Relaxed point defects in Gd12Ga4O23 (Pm)

Each is one defect in a periodic cell, named by the atoms that it adds and removes. Nearby atoms may have rearranged, and its site needn't be the most stable one. Unless it was free, the lattice is the bulk crystal's, which may come from another functional.

One Ga vacancy (Ga7Gd24O46, net moment 1 μB), relaxed in r2SCAN:
77
Lattice="-0.0204 9.0113 -5.4795 0 -18.0226 0 -11.245 0 -0.0419" pbc="T T T"
O -10.987 -0.002 -5.428
O -10.839 -9.013 -4.961
O -5.192 -4.492 -5.002
O -5.192 4.489 -5.002
O -8.274 -7.616 -4.873
O -8.385 -1.39 -4.875
O -8.385 1.387 -4.875
O -8.274 7.613 -4.873
O -2.668 -5.971 -4.78
O -8.064 -4.503 -4.823
O -2.48 -0.002 -4.755
O -8.064 4.5 -4.823
O -2.668 5.968 -4.78
O -5.417 -7.573 -4.679
O -11.058 -5.926 -4.721
O -2.673 -3.207 -4.686
O -11.102 -3.094 -4.663
O -5.494 -1.46 -4.662
O -5.494 1.456 -4.662
O -11.102 3.091 -4.663
O -2.673 3.204 -4.686
O -11.058 5.923 -4.721
O -5.417 7.57 -4.679
Gd -6.755 -9.013 -3.479
Gd -6.8 -0.002 -3.466
Gd -1.163 -4.546 -3.389
Gd -1.163 4.543 -3.389
Gd -9.906 -10.886 -3.29
Gd -9.906 -7.14 -3.29
Gd -4.448 -2.789 -3.181
Gd -10.049 -1.786 -3.208
Gd -10.049 1.783 -3.208
Gd -4.448 2.785 -3.181
Gd -4.337 -11.69 -3.096
Gd -4.337 -6.336 -3.096
Ga -7.735 -4.451 -3.014
Ga -2.17 -0.002 -2.959
Ga -7.735 4.448 -3.014
O -0.413 -0.002 -2.31
O -6.052 -13.564 -2.233
O -8.996 -9.013 -2.211
O -6.052 -4.462 -2.233
O -8.525 -12.155 -2.087
O -8.525 -5.871 -2.087
O -8.568 -3.078 -2.07
O -8.864 -0.002 -2.124
O -8.568 3.075 -2.07
O -3.181 -13.545 -2.045
O -5.867 -10.44 -1.96
O -5.867 -7.586 -1.96
O -3.181 -4.481 -2.045
O -2.939 -1.425 -2.029
O -2.939 1.422 -2.029
O -0.136 -11.975 -1.921
O -0.136 -6.051 -1.921
O -0.169 -3.105 -1.89
O -5.811 -1.433 -1.94
O -5.811 1.429 -1.94
O -0.169 3.101 -1.89
O -3.042 -10.559 -1.766
O -3.042 -7.467 -1.766
Gd -10.072 -13.462 -0.705
Gd -4.41 -9.013 -0.746
Gd -10.072 -4.563 -0.705
Gd -4.488 -0.002 -0.735
Gd -6.786 -11.77 -0.451
Gd -6.786 -6.256 -0.451
Gd -1.165 -16.255 -0.449
Gd -6.744 -15.237 -0.436
Gd -1.339 -10.811 -0.387
Ga -9.162 -9.013 -0.367
Gd -1.339 -7.215 -0.387
Gd -6.744 -2.789 -0.436
Gd -1.165 -1.77 -0.449
Ga -9.097 -0.002 -0.304
Ga -3.457 -13.563 -0.233
Ga -3.457 -4.463 -0.233
